Relaxed crystal structures

W9Si (P4/mmm), relaxed in r2SCAN:
{"group": "P4/mmm", "cell": {"a": 4.441, "c": 15.748}, "sites": [["W", "1a", 0, 0, 0], ["W", "1c", 0.5, 0.5, 0], ["W", "2e", 0, 0.5, 0.5], ["W", "2g", 0, 0, 0.1997], ["W", "2g", 0, 0, 0.3993], ["W", "2h", 0.5, 0.5, 0.3989], ["W", "4i", 0, 0.5, 0.1001], ["W", "4i", 0, 0.5, 0.2996], ["Si", "2h", 0.5, 0.5, 0.1993]]}

W9Si (P4/nmm), relaxed in r2SCAN:
{"group": "P4/nmm", "origin": 2, "cell": {"a": 3.173, "c": 30.86}, "sites": [["Si", "2c", 0.25, 0.25, 0.0224], ["W", "2c", 0.25, 0.25, 0.9365], ["W", "2c", 0.25, 0.25, 0.1161], ["W", "2c", 0.25, 0.25, 0.8332], ["W", "2c", 0.25, 0.25, 0.2177], ["W", "2c", 0.25, 0.25, 0.7307], ["W", "2c", 0.25, 0.25, 0.3204], ["W", "2c", 0.25, 0.25, 0.6281], ["W", "2c", 0.25, 0.25, 0.423], ["W", "2c", 0.25, 0.25, 0.5256]]}

W9Si (P4/mmm), relaxed in r2SCAN:
{"group": "P4/mmm", "cell": {"a": 3.179, "c": 15.367}, "sites": [["Si", "1a", 0, 0, 0], ["W", "2h", 0.5, 0.5, 0.0927], ["W", "2g", 0, 0, 0.192], ["W", "2h", 0.5, 0.5, 0.2951], ["W", "2g", 0, 0, 0.397], ["W", "1d", 0.5, 0.5, 0.5]]}

W9Si (P4/mmm), relaxed in r2SCAN:
{"group": "P4/mmm", "cell": {"a": 3.173, "c": 123.396}, "sites": [["W", "1a", 0, 0, 0], ["Si", "2h", 0.5, 0.5, 0.0105], ["Si", "2g", 0, 0, 0.0213], ["W", "2h", 0.5, 0.5, 0.0318], ["Si", "2g", 0, 0, 0.0424], ["Si", "2h", 0.5, 0.5, 0.0534], ["W", "2g", 0, 0, 0.0635], ["W", "2h", 0.5, 0.5, 0.0768], ["W", "2g", 0, 0, 0.0895], ["W", "2h", 0.5, 0.5, 0.1022], ["W", "2g", 0, 0, 0.1151], ["W", "2h", 0.5, 0.5, 0.1278], ["W", "2g", 0, 0, 0.1408], ["W", "2h", 0.5, 0.5, 0.1535], ["W", "2g", 0, 0, 0.1664], ["W", "2h", 0.5, 0.5, 0.1792], ["W", "2g", 0, 0, 0.1921], ["W", "2h", 0.5, 0.5, 0.2049], ["W", "2g", 0, 0, 0.2177], ["W", "2h", 0.5, 0.5, 0.2305], ["W", "2g", 0, 0, 0.2434], ["W", "2h", 0.5, 0.5, 0.2562], ["W", "2g", 0, 0, 0.269], ["W", "2h", 0.5, 0.5, 0.2819], ["W", "2g", 0, 0, 0.2947], ["W", "2h", 0.5, 0.5, 0.3075], ["W", "2g", 0, 0, 0.3204], ["W", "2h", 0.5, 0.5, 0.3332], ["W", "2g", 0, 0, 0.346], ["W", "2h", 0.5, 0.5, 0.3589], ["W", "2g", 0, 0, 0.3717], ["W", "2h", 0.5, 0.5, 0.3845], ["W", "2g", 0, 0, 0.3974], ["W", "2h", 0.5, 0.5, 0.4102], ["W", "2g", 0, 0, 0.423], ["W", "2h", 0.5, 0.5, 0.4358], ["W", "2g", 0, 0, 0.4487], ["W", "2h", 0.5, 0.5, 0.4615], ["W", "2g", 0, 0, 0.4743], ["W", "2h", 0.5, 0.5, 0.4872], ["W", "1b", 0, 0, 0.5]]}

W9Si (P42/mmc), relaxed in r2SCAN:
{"group": "P4_2/mmc", "cell": {"a": 5.009, "c": 25.045}, "sites": [["W", "2c", 0, 0.5, 0], ["W", "4i", 0, 0.5, 0.2001], ["Si", "4i", 0, 0.5, 0.4005], ["W", "4k", 0.2483, 0.5, 0.5], ["W", "8p", 0.5, 0.2497, 0.1991], ["W", "8p", 0.5, 0.2516, 0.4006], ["W", "2e", 0, 0, 0.25], ["W", "4g", 0, 0, 0.0501], ["W", "4g", 0, 0, 0.1497]]}

W9Si (Cmmm), relaxed in r2SCAN:
{"group": "Cmmm", "cell": {"a": 3.187, "b": 4.479, "c": 21.835}, "sites": [["Si", "2a", 0, 0, 0], ["W", "4l", 0, 0.5, 0.0909], ["W", "4k", 0, 0, 0.1928], ["W", "4l", 0, 0.5, 0.295], ["W", "4k", 0, 0, 0.3976], ["W", "2c", 0.5, 0, 0.5]]}

W9Si (P4/mbm), relaxed in r2SCAN:
{"group": "P4/mbm", "cell": {"a": 6.259, "c": 32.071}, "sites": [["W", "4g", 0.1692, 0.6692, 0], ["Si", "4e", 0, 0, 0.0379], ["W", "8k", 0.3483, 0.8483, 0.0729], ["Si", "4e", 0, 0, 0.1124], ["W", "8k", 0.2298, 0.7298, 0.1508], ["W", "4e", 0, 0, 0.2003], ["W", "4f", 0, 0.5, 0.2019], ["W", "8k", 0.2487, 0.7487, 0.2509], ["W", "4e", 0, 0, 0.3002], ["W", "4f", 0, 0.5, 0.3007], ["W", "8k", 0.2498, 0.7498, 0.3504], ["W", "4e", 0, 0, 0.4001], ["W", "4f", 0, 0.5, 0.4004], ["W", "8k", 0.2498, 0.7498, 0.4502], ["W", "2b", 0, 0, 0.5], ["W", "2c", 0, 0.5, 0.5]]}

W9Si (P4/nmm), relaxed in r2SCAN:
{"group": "P4/nmm", "origin": 2, "cell": {"a": 3.173, "c": 61.721}, "sites": [["W", "2c", 0.25, 0.25, 0.0126], ["W", "2c", 0.25, 0.25, 0.9614], ["Si", "2c", 0.25, 0.25, 0.0593], ["Si", "2c", 0.25, 0.25, 0.9182], ["W", "2c", 0.25, 0.25, 0.1022], ["W", "2c", 0.25, 0.25, 0.8715], ["W", "2c", 0.25, 0.25, 0.1538], ["W", "2c", 0.25, 0.25, 0.8207], ["W", "2c", 0.25, 0.25, 0.205], ["W", "2c", 0.25, 0.25, 0.7694], ["W", "2c", 0.25, 0.25, 0.2564], ["W", "2c", 0.25, 0.25, 0.7181], ["W", "2c", 0.25, 0.25, 0.3076], ["W", "2c", 0.25, 0.25, 0.6667], ["W", "2c", 0.25, 0.25, 0.3589], ["W", "2c", 0.25, 0.25, 0.6154], ["W", "2c", 0.25, 0.25, 0.4102], ["W", "2c", 0.25, 0.25, 0.5641], ["W", "2c", 0.25, 0.25, 0.4615], ["W", "2c", 0.25, 0.25, 0.5128]]}

W9Si (P4/mmm), relaxed in r2SCAN:
{"group": "P4/mmm", "cell": {"a": 3.172, "c": 61.717}, "sites": [["W", "1a", 0, 0, 0], ["W", "1b", 0, 0, 0.5], ["W", "2g", 0, 0, 0.0513], ["W", "2g", 0, 0, 0.1026], ["W", "2g", 0, 0, 0.1539], ["W", "2g", 0, 0, 0.2053], ["W", "2g", 0, 0, 0.2566], ["W", "2g", 0, 0, 0.308], ["W", "2g", 0, 0, 0.3593], ["W", "2g", 0, 0, 0.4101], ["W", "2h", 0.5, 0.5, 0.0257], ["W", "2h", 0.5, 0.5, 0.077], ["W", "2h", 0.5, 0.5, 0.1283], ["W", "2h", 0.5, 0.5, 0.1796], ["W", "2h", 0.5, 0.5, 0.2309], ["W", "2h", 0.5, 0.5, 0.2822], ["W", "2h", 0.5, 0.5, 0.3335], ["W", "2h", 0.5, 0.5, 0.3848], ["W", "2h", 0.5, 0.5, 0.4365], ["Si", "2g", 0, 0, 0.4569], ["Si", "2h", 0.5, 0.5, 0.4789]]}
